Relaxed point defects in Na8SbBi3Nb4O24 (R3)

Each is one defect in a periodic cell, named by the atoms that it adds and removes. Nearby atoms may have rearranged, and its site needn't be the most stable one. Unless it was free, the lattice is the bulk crystal's, which may come from another functional.

One interstitial Cu atom (Bi6CuNa16Nb8O48Sb2, net moment 1 μB), relaxed in r2SCAN with the lattice free:
81
Lattice="-5.4685 9.4707 0.0452 5.4813 9.4782 -0.0011 -5.4277 3.1295 -10.5138" pbc="T T T"
Na -5.452 9.489 -10.18
Na -2.66 14.179 -10.154
Na -8.208 14.167 -10.064
Na -5.439 18.963 -10.084
O -3.921 6.45 -9.15
O -6.373 7.553 -9.068
O -3.301 9.657 -9.141
O -3.604 12.276 -9.072
O -6.063 14.287 -9.062
O -3.873 15.927 -9.062
O -6.332 17.007 -9.116
O -6.656 11.16 -8.951
O -1.018 11.302 -9.001
O -0.542 14.237 -9.007
O -9.169 12.346 -8.877
O -3.377 19.11 -8.946
Bi -2.703 7.881 -8.303
Bi -5.42 12.57 -8.107
Bi -2.696 17.351 -8.121
Sb 0.059 12.634 -8.039
Nb -5.434 6.262 -7.698
Nb -2.625 11.067 -7.704
Nb -5.43 15.743 -7.69
Nb -8.211 11.046 -7.512
O -1.668 6.558 -6.903
O -4.327 7.598 -6.859
O -2.052 9.434 -6.881
O -4.813 4.662 -6.787
O -4.299 11.307 -6.754
O -1.549 12.421 -6.799
O -4.841 14.154 -6.762
O -1.615 16.035 -6.772
O -4.355 17.042 -6.762
O -7.625 9.428 -6.668
O 1.022 11.365 -6.725
O -7.079 12.321 -6.654
Na -2.655 4.784 -5.687
Na 0.029 9.404 -5.708
Na -2.715 14.192 -5.661
Na -5.402 9.386 -5.606
Na -2.61 7.873 -5.248
Na -5.375 12.67 -4.812
Na -0.04 12.677 -4.828
Na -2.752 17.232 -4.821
O -0.681 7.799 -3.877
O 1.495 9.457 -3.882
O -6.059 10.682 -3.761
O -0.833 10.728 -3.78
O -3.296 12.716 -3.81
O 2.019 13.155 -3.824
O -1.192 14.42 -3.77
O -3.762 15.395 -3.765
O -1.084 4.88 -3.71
O -3.566 6.451 -3.659
O -3.625 9.311 -3.664
O -0.73 17.554 -3.691
Bi 2.792 11.094 -3.053
Sb 0.003 6.272 -2.884
Bi -2.66 10.992 -2.863
Bi -0.015 15.838 -2.816
Cu -2.64 7.894 -2.691
Nb 0.176 9.395 -2.514
Nb -2.741 4.716 -2.426
Nb -2.773 14.191 -2.383
Nb -5.52 9.53 -2.313
O -1.691 6.364 -1.683
O -1.748 9.382 -1.685
O 0.959 4.986 -1.583
O 0.699 7.726 -1.645
O 1.01 10.656 -1.461
O -4.293 10.769 -1.466
O -2.121 12.581 -1.491
O 1.049 14.539 -1.499
O -1.722 15.488 -1.459
O -2.136 3.305 -1.413
O -4.867 7.864 -1.429
O 3.861 9.804 -1.419
Na -0.007 3.118 -0.456
Na 2.76 7.927 -0.468
Na 0.04 12.622 -0.461
Na -2.855 7.945 -0.103
